Relaxed structures from a DFT study of Zr on Al's site at the antiphase boundary on (110) in IrAl (Pm-3m)

They can include metastable forms and reference structures, such as a clean host or a free molecule. Learned potentials proposed many of the starting structures, and made any amorphous part.

A guest at one site (Al65Ir66Zr), relaxed in r2SCAN:
132
Lattice="0 8.4674 0 -8.9811 0 0 -1.4968 0.7234 23.4705" pbc="T T T"
Ir -8.978 1.731 0.923
Ir -5.984 1.73 0.923
Ir -2.99 1.73 0.923
Al -7.481 3.847 0.932
Al -4.488 3.847 0.932
Al -1.494 3.847 0.932
Ir -8.978 5.965 0.923
Ir -5.984 5.964 0.924
Ir -2.99 5.964 0.923
Al -7.481 8.08 0.931
Al -4.487 8.08 0.931
Al -1.493 8.081 0.931
Al -7.481 1.724 3.048
Al -4.488 1.724 3.044
Al -1.494 1.724 3.048
Ir -8.978 3.842 3.025
Ir -5.985 3.841 3.026
Ir -2.991 3.841 3.026
Al -7.481 5.956 3.048
Al -4.488 5.956 3.048
Al -1.494 5.956 3.048
Ir -8.978 8.076 3.024
Ir -5.985 8.074 3.024
Ir -2.991 8.074 3.024
Ir -8.979 1.716 5.127
Ir -5.981 1.714 5.126
Ir -2.995 1.714 5.126
Ir -8.979 5.948 5.125
Ir -5.985 5.946 5.128
Ir -2.991 5.947 5.128
Al -7.482 3.831 5.166
Al -4.488 3.829 5.167
Al -1.494 3.831 5.166
Al -7.48 8.062 5.16
Al -4.488 8.063 5.156
Al -1.496 8.062 5.16
Ir -8.979 3.819 7.223
Ir -5.983 3.81 7.227
Ir -2.993 3.81 7.227
Ir -8.979 8.045 7.209
Ir -5.978 8.045 7.219
Ir -2.998 8.045 7.219
Al -7.462 1.701 7.275
Al -4.488 1.7 7.317
Al -1.513 1.701 7.274
Al -7.482 5.927 7.3
Al -4.488 5.929 7.293
Al -1.494 5.927 7.3
Ir -8.978 1.597 9.266
Ir -8.978 5.832 9.349
Ir -5.971 5.81 9.346
Ir -3.005 5.81 9.345
Ir -6.003 1.584 9.36
Ir -2.972 1.584 9.36
Al -4.488 3.718 9.435
Al -7.479 3.751 9.432
Al -1.497 3.752 9.432
Al -7.428 7.938 9.373
Al -1.548 7.936 9.373
Al -4.488 7.973 9.438
Zr -8.978 0.434 11.615
Al -5.941 4.685 11.646
Al -3.031 4.687 11.646
Al -5.954 0.452 11.657
Al -3.019 0.452 11.658
Ir -7.432 2.649 11.74
Ir -1.54 2.65 11.739
Al -8.976 4.688 11.656
Ir -7.419 6.784 11.748
Ir -4.486 2.604 11.758
Ir -4.486 6.845 11.759
Ir -1.552 6.784 11.751
Al -8.976 2.511 13.801
Al -5.975 2.497 13.812
Al -2.997 2.497 13.812
Al -8.976 6.714 13.798
Al -5.973 6.723 13.819
Al -3 6.722 13.82
Ir -7.475 4.615 13.873
Ir -4.486 4.613 13.881
Ir -1.497 4.614 13.874
Ir -7.453 8.847 13.91
Ir -4.486 8.849 13.888
Ir -1.519 8.847 13.91
Al -8.976 4.596 15.935
Al -5.988 4.596 15.94
Al -2.984 4.596 15.941
Al -8.976 8.827 15.946
Ir -7.479 2.48 15.978
Ir -4.486 2.482 15.983
Ir -1.492 2.479 15.978
Ir -7.479 6.71 15.983
Ir -4.486 6.708 15.983
Ir -1.492 6.71 15.983
Al -5.973 8.829 15.962
Al -2.999 8.829 15.961
Al -8.976 2.47 18.058
Al -5.985 2.471 18.061
Al -2.987 2.472 18.061
Ir -7.48 4.585 18.082
Ir -4.486 4.586 18.081
Ir -1.491 4.584 18.082
Al -8.977 6.701 18.059
Al -5.985 6.701 18.062
Al -2.987 6.7 18.062
Ir -7.48 8.82 18.084
Ir -4.486 8.819 18.088
Ir -1.492 8.82 18.084
Ir -7.48 2.463 20.185
Ir -4.486 2.462 20.184
Ir -1.492 2.463 20.185
Al -8.977 4.579 20.175
Al -5.983 4.58 20.175
Al -2.99 4.58 20.175
Ir -7.481 6.696 20.185
Ir -4.486 6.696 20.185
Ir -1.492 6.696 20.185
Al -8.977 8.814 20.178
Al -5.985 8.814 20.178
Al -2.988 8.814 20.178
Al -8.977 2.459 22.289
Al -5.984 2.459 22.289
Al -2.99 2.459 22.289
Ir -7.481 4.575 22.289
Ir -4.487 4.575 22.289
Ir -1.493 4.575 22.289
Al -8.977 6.692 22.29
Al -5.984 6.692 22.289
Al -2.99 6.692 22.289
Ir -7.481 8.809 22.29
Ir -4.487 8.809 22.289
Ir -1.493 8.809 22.289

A guest at one site (Al65Ir66Zr), relaxed in r2SCAN:
132
Lattice="0 8.4674 0 -8.9811 0 0 -1.4968 0.7234 23.4705" pbc="T T T"
Ir -8.978 1.73 0.931
Ir -5.985 1.729 0.93
Ir -2.99 1.729 0.929
Al -7.481 3.846 0.938
Al -4.488 3.846 0.938
Al -1.494 3.846 0.938
Ir -8.978 5.964 0.93
Ir -5.985 5.963 0.929
Ir -2.991 5.963 0.929
Al -7.481 8.079 0.939
Al -4.488 8.079 0.939
Al -1.494 8.079 0.939
Ir -8.978 3.843 3.032
Ir -5.985 3.842 3.03
Ir -2.991 3.842 3.03
Ir -8.978 8.076 3.033
Ir -5.985 8.076 3.031
Ir -2.991 8.076 3.031
Al -7.482 1.724 3.054
Al -4.488 1.724 3.054
Al -1.494 1.724 3.054
Al -7.482 5.958 3.054
Al -4.488 5.958 3.054
Al -1.494 5.958 3.055
Ir -8.979 1.717 5.135
Ir -5.986 1.717 5.131
Ir -2.991 1.717 5.131
Ir -5.986 5.95 5.131
Ir -2.991 5.95 5.132
Ir -8.979 5.951 5.136
Al -7.481 3.833 5.17
Al -4.488 3.833 5.166
Al -1.495 3.833 5.17
Al -7.483 8.066 5.172
Al -4.488 8.065 5.169
Al -1.494 8.066 5.172
Ir -8.979 3.816 7.229
Ir -5.983 3.816 7.224
Ir -2.993 3.816 7.224
Ir -5.985 8.048 7.224
Ir -2.992 8.048 7.225
Ir -8.979 8.051 7.234
Al -7.48 1.701 7.303
Al -4.488 1.704 7.291
Al -1.496 1.701 7.304
Al -7.482 5.939 7.304
Al -4.488 5.938 7.297
Al -1.494 5.939 7.305
Ir -8.979 1.592 9.348
Ir -5.978 1.584 9.336
Ir -2.999 1.583 9.336
Ir -5.98 5.829 9.341
Ir -2.997 5.828 9.342
Al -4.489 3.741 9.427
Al -7.473 3.756 9.404
Al -1.503 3.756 9.404
Ir -8.978 5.825 9.353
Al -7.475 7.976 9.432
Al -4.488 7.975 9.426
Al -1.501 7.976 9.432
Al -8.976 0.424 11.611
Al -5.971 0.445 11.631
Al -3.001 0.444 11.631
Al -8.976 4.691 11.625
Al -5.965 4.703 11.628
Al -3.007 4.702 11.629
Ir -7.403 2.617 11.66
Ir -4.486 2.611 11.735
Ir -1.565 2.617 11.658
Ir -7.469 6.84 11.733
Ir -4.486 6.846 11.731
Ir -1.502 6.838 11.733
Zr -8.976 2.494 13.767
Al -5.958 2.486 13.792
Al -3.013 2.486 13.79
Al -8.976 6.722 13.78
Al -5.95 6.723 13.788
Al -3.023 6.723 13.788
Ir -4.486 4.612 13.87
Ir -7.436 4.662 13.853
Ir -1.536 4.662 13.853
Ir -7.441 8.791 13.861
Ir -4.485 8.842 13.868
Ir -1.53 8.79 13.861
Al -8.976 4.604 15.946
Al -5.976 4.593 15.944
Al -2.995 4.593 15.944
Al -8.976 8.807 15.945
Al -5.976 8.818 15.944
Al -2.996 8.818 15.945
Ir -7.442 2.47 16.018
Ir -4.486 2.473 15.982
Ir -1.53 2.47 16.018
Ir -7.476 6.703 15.976
Ir -4.486 6.706 15.981
Ir -1.496 6.703 15.977
Al -8.977 2.463 18.069
Al -5.971 2.463 18.084
Al -3.001 2.463 18.084
Ir -7.479 4.581 18.089
Ir -4.486 4.583 18.088
Ir -1.493 4.581 18.089
Al -8.976 6.696 18.061
Al -5.988 6.697 18.063
Al -2.985 6.697 18.063
Ir -7.479 8.811 18.089
Ir -4.486 8.81 18.088
Ir -1.493 8.81 18.089
Ir -7.48 2.458 20.193
Ir -4.486 2.458 20.195
Ir -1.493 2.458 20.193
Al -8.977 4.576 20.181
Al -5.985 4.578 20.183
Al -2.988 4.578 20.183
Ir -7.481 6.692 20.191
Ir -4.487 6.692 20.188
Ir -1.492 6.692 20.19
Al -8.977 8.808 20.181
Al -5.985 8.807 20.183
Al -2.988 8.807 20.183
Al -8.977 2.455 22.298
Al -5.985 2.456 22.298
Al -2.989 2.456 22.299
Ir -7.481 4.573 22.295
Ir -4.487 4.572 22.295
Ir -1.493 4.573 22.296
Al -8.977 6.689 22.295
Al -5.984 6.689 22.295
Al -2.99 6.689 22.295
Ir -7.481 8.806 22.296
Ir -4.487 8.806 22.295
Ir -1.493 8.806 22.296

A guest at one site (Al65Ir66Zr), relaxed in r2SCAN:
132
Lattice="0 8.4674 0 -8.9811 0 0 -1.4968 0.7234 23.4705" pbc="T T T"
Ir -8.978 1.73 0.936
Ir -5.985 1.73 0.936
Ir -2.991 1.729 0.936
Al -7.482 3.846 0.945
Al -4.488 3.846 0.944
Al -1.494 3.846 0.944
Ir -8.978 5.963 0.936
Ir -5.985 5.963 0.936
Ir -2.991 5.963 0.936
Al -7.481 8.079 0.947
Al -4.489 8.079 0.948
Al -1.493 8.079 0.948
Ir -8.979 3.842 3.038
Ir -5.985 3.842 3.038
Ir -2.991 3.842 3.037
Ir -8.979 8.076 3.038
Ir -5.985 8.075 3.038
Ir -2.991 8.075 3.038
Al -7.482 1.724 3.061
Al -4.488 1.724 3.06
Al -1.494 1.724 3.06
Al -7.482 5.957 3.061
Al -4.488 5.957 3.061
Al -1.494 5.957 3.061
Ir -8.979 1.717 5.139
Ir -5.986 1.716 5.138
Ir -2.991 1.716 5.138
Ir -8.979 5.95 5.14
Ir -5.986 5.95 5.139
Ir -2.991 5.949 5.139
Al -7.483 3.832 5.178
Al -4.488 3.832 5.177
Al -1.495 3.832 5.178
Al -7.482 8.065 5.177
Al -4.489 8.065 5.176
Al -1.495 8.065 5.177
Ir -8.979 3.816 7.236
Ir -5.986 3.815 7.234
Ir -2.991 3.815 7.234
Ir -8.979 8.049 7.233
Ir -5.986 8.048 7.232
Ir -2.991 8.048 7.232
Al -7.482 1.704 7.306
Al -4.488 1.704 7.302
Al -1.494 1.704 7.306
Al -7.483 5.936 7.309
Al -4.488 5.936 7.306
Al -1.494 5.936 7.31
Ir -8.979 1.589 9.347
Ir -5.982 1.591 9.342
Ir -2.994 1.591 9.343
Ir -5.984 5.821 9.349
Ir -2.992 5.821 9.349
Al -7.482 3.743 9.436
Al -4.489 3.744 9.432
Al -1.494 3.743 9.436
Ir -8.979 5.821 9.356
Al -7.481 7.978 9.427
Al -4.488 7.973 9.422
Al -1.495 7.978 9.428
Al -8.976 0.451 11.62
Al -5.965 0.454 11.607
Al -3.005 0.453 11.607
Al -8.976 4.683 11.638
Al -5.987 4.686 11.633
Al -2.984 4.686 11.633
Ir -7.476 2.61 11.721
Ir -4.485 2.613 11.721
Ir -1.494 2.609 11.721
Ir -7.472 6.844 11.715
Ir -4.486 6.841 11.722
Ir -1.497 6.844 11.715
Al -8.976 6.705 13.745
Al -8.976 2.507 13.751
Al -5.972 2.498 13.764
Al -2.999 2.497 13.764
Ir -7.472 4.613 13.85
Ir -4.485 4.613 13.845
Ir -1.498 4.612 13.849
Al -5.973 6.715 13.766
Al -2.997 6.715 13.765
Ir -7.43 8.846 13.79
Ir -4.485 8.844 13.846
Ir -1.539 8.845 13.789
Al -8.976 4.591 15.92
Al -5.95 4.592 15.922
Al -3.021 4.592 15.922
Zr -8.976 8.825 15.919
Al -5.957 8.825 15.921
Al -3.014 8.825 15.92
Ir -7.436 2.525 15.958
Ir -4.485 2.475 15.964
Ir -1.535 2.525 15.959
Ir -7.439 6.656 15.961
Ir -4.485 6.706 15.963
Ir -1.532 6.656 15.961
Al -8.976 2.483 18.074
Al -5.974 2.468 18.066
Al -2.997 2.468 18.066
Ir -7.475 4.579 18.082
Ir -4.486 4.58 18.085
Ir -1.497 4.579 18.083
Al -8.976 6.679 18.074
Al -5.975 6.693 18.066
Al -2.997 6.693 18.066
Ir -7.441 8.813 18.13
Ir -4.486 8.814 18.086
Ir -1.53 8.813 18.13
Ir -7.478 2.46 20.196
Ir -4.486 2.462 20.195
Ir -1.495 2.46 20.196
Al -8.977 4.575 20.183
Al -5.987 4.576 20.185
Al -2.986 4.576 20.185
Ir -7.478 6.689 20.197
Ir -4.486 6.689 20.195
Ir -1.495 6.689 20.197
Al -8.977 8.809 20.195
Al -5.969 8.809 20.208
Al -3.003 8.809 20.207
Al -8.978 2.456 22.301
Al -5.985 2.458 22.303
Al -2.989 2.458 22.303
Ir -7.481 4.572 22.301
Ir -4.487 4.572 22.299
Ir -1.493 4.572 22.301
Al -8.978 6.688 22.301
Al -5.985 6.687 22.304
Al -2.989 6.687 22.304
Ir -7.481 8.806 22.304
Ir -4.487 8.806 22.307
Ir -1.494 8.806 22.304

A guest at one site (Al65Ir66Zr), relaxed in r2SCAN:
132
Lattice="0 8.4674 0 -8.9811 0 0 -1.4968 0.7234 23.4705" pbc="T T T"
Ir -8.981 1.732 0.949
Ir -5.982 1.732 0.949
Ir -2.991 1.734 0.946
Ir -8.981 5.961 0.949
Ir -5.982 5.961 0.949
Ir -2.991 5.96 0.947
Al -7.481 3.846 0.953
Al -4.491 3.846 0.954
Al -1.49 3.846 0.954
Al -7.482 8.08 0.965
Al -4.474 8.08 0.976
Al -1.507 8.08 0.976
Ir -2.992 3.843 3.048
Al -7.482 1.726 3.072
Al -4.489 1.727 3.075
Al -1.494 1.727 3.075
Ir -8.979 3.843 3.05
Ir -5.986 3.842 3.05
Al -7.482 5.957 3.073
Al -4.489 5.956 3.075
Al -1.494 5.956 3.075
Ir -8.979 8.076 3.053
Ir -5.985 8.076 3.053
Ir -2.991 8.076 3.057
Ir -8.979 1.717 5.152
Ir -5.986 1.717 5.152
Ir -2.992 1.717 5.152
Al -7.482 3.833 5.19
Al -4.489 3.833 5.19
Al -1.495 3.833 5.19
Ir -8.979 5.951 5.153
Ir -5.986 5.951 5.152
Ir -2.992 5.951 5.152
Al -7.482 8.067 5.193
Al -4.49 8.067 5.194
Al -1.493 8.067 5.194
Ir -8.979 3.816 7.246
Ir -5.986 3.816 7.247
Ir -2.992 3.816 7.246
Ir -8.979 8.05 7.248
Ir -5.986 8.05 7.248
Ir -2.992 8.05 7.247
Al -7.482 1.704 7.32
Al -4.488 1.704 7.32
Al -1.495 1.704 7.32
Al -7.482 5.937 7.321
Al -4.488 5.937 7.321
Al -1.495 5.937 7.32
Ir -8.979 1.587 9.362
Ir -5.985 1.587 9.361
Ir -2.991 1.587 9.361
Al -7.482 3.743 9.445
Al -4.488 3.743 9.445
Al -1.495 3.743 9.445
Ir -8.979 5.82 9.361
Ir -5.985 5.82 9.362
Ir -2.991 5.82 9.362
Al -7.482 7.976 9.445
Al -4.488 7.976 9.444
Al -1.495 7.976 9.445
Al -8.976 0.449 11.641
Al -5.984 0.449 11.638
Al -2.987 0.449 11.639
Al -8.977 4.684 11.644
Al -5.982 4.683 11.643
Al -2.989 4.683 11.643
Ir -7.48 2.606 11.728
Ir -4.486 2.606 11.728
Ir -1.491 2.606 11.727
Ir -7.479 6.839 11.728
Ir -4.486 6.839 11.727
Ir -1.491 6.839 11.728
Al -8.976 2.489 13.769
Al -5.983 2.49 13.767
Al -2.988 2.49 13.767
Ir -7.479 4.609 13.844
Ir -4.485 4.609 13.846
Ir -1.491 4.609 13.843
Al -8.976 6.72 13.77
Al -5.983 6.719 13.767
Al -2.988 6.719 13.766
Ir -7.478 8.844 13.84
Ir -4.485 8.843 13.835
Ir -1.492 8.844 13.84
Ir -7.477 2.476 15.938
Ir -4.485 2.477 15.94
Ir -1.494 2.476 15.937
Al -8.976 4.592 15.903
Al -5.986 4.592 15.902
Al -2.985 4.592 15.902
Ir -7.476 6.705 15.937
Ir -4.485 6.704 15.94
Ir -1.494 6.706 15.937
Al -8.976 8.826 15.891
Al -5.968 8.826 15.88
Al -3.003 8.826 15.88
Al -8.976 2.485 18.012
Al -5.973 2.471 18.024
Al -2.998 2.471 18.024
Ir -4.485 4.581 18.05
Al -8.976 6.678 18.011
Al -5.974 6.693 18.024
Al -2.997 6.693 18.024
Ir -7.439 8.815 18
Ir -1.533 8.815 18
Ir -7.473 4.582 18.052
Ir -1.497 4.581 18.052
Ir -4.486 8.814 18.05
Ir -7.439 2.512 20.174
Ir -4.486 2.461 20.176
Ir -1.534 2.511 20.174
Al -8.977 4.576 20.166
Al -5.952 4.577 20.166
Al -3.02 4.577 20.167
Ir -7.439 6.641 20.175
Ir -1.533 6.641 20.175
Ir -4.486 6.691 20.175
Zr -8.977 8.81 20.165
Al -5.956 8.81 20.167
Al -3.016 8.81 20.167
Al -8.978 2.476 22.318
Al -5.976 2.461 22.307
Al -2.998 2.461 22.307
Ir -7.475 4.573 22.302
Ir -4.487 4.573 22.303
Ir -1.499 4.573 22.302
Al -8.978 6.67 22.318
Al -5.976 6.685 22.307
Al -2.998 6.685 22.307
Ir -4.487 8.807 22.304
Ir -7.442 8.806 22.351
Ir -1.532 8.806 22.351

A guest at one site (Al65Ir66Zr), relaxed in r2SCAN:
132
Lattice="0 8.4674 0 -8.9811 0 0 -1.4968 0.7234 23.4705" pbc="T T T"
Ir -2.991 1.731 0.944
Ir -8.984 5.964 0.943
Ir -5.979 5.964 0.943
Ir -2.991 5.964 0.944
Ir -9.017 1.73 0.992
Ir -5.945 1.73 0.993
Al -7.482 3.867 0.968
Al -4.48 3.852 0.955
Al -1.503 3.852 0.955
Al -7.482 8.06 0.968
Al -4.479 8.075 0.956
Al -1.503 8.075 0.956
Al -7.482 1.724 3.088
Al -4.475 1.725 3.098
Al -1.509 1.724 3.098
Ir -8.982 3.845 3.057
Ir -5.983 3.844 3.057
Ir -2.992 3.846 3.054
Al -7.482 5.958 3.075
Al -4.492 5.958 3.076
Al -1.491 5.958 3.076
Ir -8.982 8.074 3.057
Ir -5.983 8.074 3.057
Ir -2.992 8.073 3.055
Ir -8.98 1.716 5.161
Ir -5.985 1.716 5.161
Ir -2.992 1.717 5.165
Al -7.483 3.834 5.196
Al -4.49 3.835 5.198
Al -1.494 3.835 5.198
Ir -8.979 5.95 5.158
Ir -5.986 5.95 5.158
Ir -2.992 5.95 5.155
Al -7.483 8.065 5.196
Al -4.49 8.064 5.198
Al -1.494 8.064 5.198
Al -7.482 1.703 7.329
Al -4.49 1.703 7.331
Al -1.494 1.703 7.331
Ir -8.979 3.815 7.253
Ir -5.986 3.815 7.253
Ir -2.992 3.815 7.253
Al -7.482 5.937 7.326
Al -4.488 5.937 7.327
Al -1.495 5.937 7.326
Ir -8.979 8.049 7.253
Ir -5.986 8.049 7.253
Ir -2.992 8.049 7.253
Ir -8.979 1.586 9.369
Ir -5.986 1.586 9.369
Ir -2.992 1.585 9.369
Ir -8.98 5.82 9.367
Ir -5.985 5.82 9.368
Ir -2.99 5.82 9.367
Al -7.482 3.743 9.451
Al -4.489 3.743 9.452
Al -1.495 3.742 9.452
Al -7.482 7.975 9.453
Al -4.489 7.975 9.453
Al -1.495 7.976 9.452
Al -5.982 0.448 11.65
Al -8.976 4.683 11.649
Al -5.982 4.682 11.649
Al -2.988 4.683 11.649
Al -8.976 0.448 11.65
Al -2.988 0.447 11.65
Ir -7.479 2.605 11.732
Ir -4.485 2.605 11.732
Ir -1.491 2.605 11.733
Ir -7.478 6.838 11.735
Ir -4.487 6.838 11.734
Ir -1.492 6.838 11.734
Al -8.976 2.487 13.772
Al -5.983 2.487 13.771
Al -2.987 2.487 13.771
Ir -7.479 4.609 13.848
Ir -4.485 4.609 13.849
Ir -1.491 4.609 13.848
Al -8.976 6.721 13.776
Al -5.982 6.721 13.776
Al -2.989 6.721 13.775
Ir -7.479 8.843 13.849
Ir -4.485 8.843 13.849
Ir -1.491 8.843 13.849
Ir -7.478 2.474 15.94
Ir -4.485 2.474 15.936
Ir -1.492 2.474 15.94
Al -8.975 4.593 15.906
Al -5.983 4.594 15.903
Al -2.987 4.594 15.903
Ir -7.479 6.708 15.944
Ir -4.485 6.708 15.946
Ir -1.491 6.708 15.944
Al -8.976 8.824 15.906
Al -5.983 8.823 15.904
Al -2.987 8.823 15.904
Al -8.976 2.466 18.014
Al -5.969 2.466 18.004
Al -3.002 2.466 18.003
Ir -7.476 4.584 18.044
Ir -4.485 4.585 18.047
Ir -1.494 4.584 18.045
Al -8.976 6.7 18.026
Al -5.986 6.7 18.025
Al -2.985 6.7 18.025
Ir -7.476 8.813 18.045
Ir -4.485 8.812 18.047
Ir -1.494 8.814 18.045
Ir -7.441 2.461 20.109
Ir -1.532 2.461 20.109
Al -8.976 4.598 20.134
Al -5.974 4.583 20.146
Al -2.998 4.583 20.146
Al -8.976 8.791 20.134
Al -5.974 8.806 20.146
Al -2.997 8.806 20.147
Ir -4.486 2.46 20.157
Ir -7.474 6.694 20.159
Ir -4.486 6.694 20.157
Ir -1.498 6.694 20.159
Zr -8.977 2.457 22.286
Al -5.957 2.457 22.286
Al -3.017 2.457 22.286
Ir -7.44 4.627 22.286
Ir -4.487 4.575 22.286
Ir -1.535 4.626 22.285
Al -8.977 6.691 22.286
Al -5.953 6.691 22.286
Al -3.021 6.691 22.286
Ir -7.439 8.755 22.287
Ir -4.487 8.806 22.286
Ir -1.534 8.755 22.287
